Relaxed structures: P-31c Ti3O(10-10) on Fm-3m BaTe(100)

1 cell of Ti3O(10-10) on 2 of BaTe(100), with [1-210] along [011]; the film is strained by +4.9% and −3.2% in the plane and −0.2% along its normal. The learned potential PET-MAD placed the film on the substrate, for up to three pairs of terminations. DFT then relaxed up to 6 Å on each side of the interface, with the rest of the substrate held and the rest of the film rigid, and the same atoms of each slab alone.

The interface (12 Ba, 12 O, 12 Te and 36 Ti atoms), relaxed in r2SCAN+rVV10:
72
Lattice="4.9642 0 0 0 9.9285 0 0 0 44.8" pbc="T T F"
Te 0.005 0.005 6.537
Te 0.005 4.969 6.537
Ba 2.488 2.485 6.616
Ba 2.488 7.449 6.616
Ba 0.006 0.006 10.018
Te 2.486 2.489 10.038
Ba 0.006 4.97 10.018
Te 2.486 7.453 10.038
Te 0 0 13.54
Ba 2.482 2.482 13.54
Te 0 4.964 13.54
Ba 2.482 7.446 13.54
Ba 0 0 17.05
Te 2.482 2.482 17.05
Ba 0 4.964 17.05
Te 2.482 7.446 17.05
Te 4.96 4.951 20.507
Ba 2.48 2.459 20.555
Ba 2.477 7.44 20.558
Te 4.961 9.913 20.575
Ba 0.009 4.915 23.943
Te 2.485 2.479 24.13
Te 2.47 7.382 24.145
Ba 4.955 9.894 24.076
O 4.906 4.981 26.625
Ti 1.638 1.388 26.672
Ti 3.35 3.599 26.704
Ti 1.51 6.35 26.709
Ti 3.235 8.556 26.674
O 2.434 0.01 28.019
Ti 0.815 3.65 27.97
O 2.432 4.977 28.01
Ti 4.05 6.302 27.982
Ti 4.109 1.315 28.093
Ti 0.759 8.635 28.093
Ti 1.599 1.326 29.506
Ti 3.268 3.671 29.541
Ti 1.595 6.276 29.544
Ti 3.266 8.625 29.507
O 4.915 0.01 29.57
Ti 4.089 1.329 30.997
Ti 0.8 3.632 31.028
O 2.431 4.972 31.001
Ti 4.063 6.314 31.03
Ti 0.775 8.617 30.996
O 4.914 0.01 32.477
Ti 1.586 1.331 32.513
Ti 3.279 3.652 32.451
O 4.912 4.974 32.488
Ti 1.584 6.293 32.451
Ti 3.276 8.612 32.51
Ti 4.068 1.35 33.919
Ti 0.782 3.658 33.94
Ti 4.081 6.284 33.941
Ti 0.796 8.597 33.915
O 2.432 0.009 33.95
Ti 1.583 1.296 35.394
Ti 3.275 3.665 35.435
O 4.913 4.971 35.383
Ti 1.583 6.274 35.434
Ti 3.277 8.641 35.397
Ti 0.807 3.64 36.837
Ti 4.052 6.291 36.84
O 2.427 0.005 36.895
Ti 4.005 1.367 36.957
O 2.428 4.968 36.974
Ti 0.846 8.571 36.952
Ti 1.453 1.224 38.24
Ti 3.403 8.71 38.238
O 4.909 0.004 38.264
Ti 3.44 3.742 38.274
Ti 1.417 6.194 38.27

The strained slab of P-31c Ti3O(10-10) alone (12 O and 36 Ti atoms), relaxed in r2SCAN+rVV10:
48
Lattice="4.9642 0 0 0 9.9285 0 0 0 25.6" pbc="T T F"
Ti 1.353 1.238 6.987
Ti 3.478 3.64 7.038
O 4.915 4.967 6.962
Ti 1.385 6.295 7.038
Ti 3.512 8.696 6.987
O 2.432 0.003 8.255
Ti 0.854 3.608 8.291
O 2.432 4.967 8.291
Ti 4.011 6.327 8.291
Ti 4.077 1.273 8.439
Ti 0.787 8.661 8.439
Ti 1.595 1.298 9.812
Ti 3.27 8.637 9.812
O 4.915 0.003 9.916
Ti 3.282 3.693 9.855
Ti 1.582 6.242 9.855
Ti 4.078 1.328 11.319
Ti 0.803 3.618 11.345
O 2.432 4.967 11.318
Ti 4.061 6.316 11.345
Ti 0.786 8.607 11.319
O 4.915 0.005 12.797
Ti 1.587 1.326 12.832
Ti 3.28 3.647 12.771
O 4.913 4.968 12.808
Ti 1.585 6.287 12.771
Ti 3.277 8.606 12.83
Ti 4.069 1.345 14.239
Ti 0.797 8.592 14.235
O 2.433 0.004 14.27
Ti 0.783 3.652 14.26
Ti 4.082 6.279 14.261
Ti 1.584 1.29 15.714
O 4.914 4.966 15.703
Ti 3.278 8.636 15.717
Ti 3.276 3.66 15.756
Ti 1.584 6.269 15.754
O 2.428 -0.001 17.215
Ti 0.808 3.635 17.157
Ti 4.053 6.285 17.16
Ti 4.006 1.361 17.277
O 2.429 4.963 17.294
Ti 0.847 8.566 17.272
Ti 1.454 1.219 18.561
Ti 3.441 3.737 18.594
Ti 1.418 6.189 18.59
Ti 3.404 8.704 18.558
O 4.91 9.927 18.584
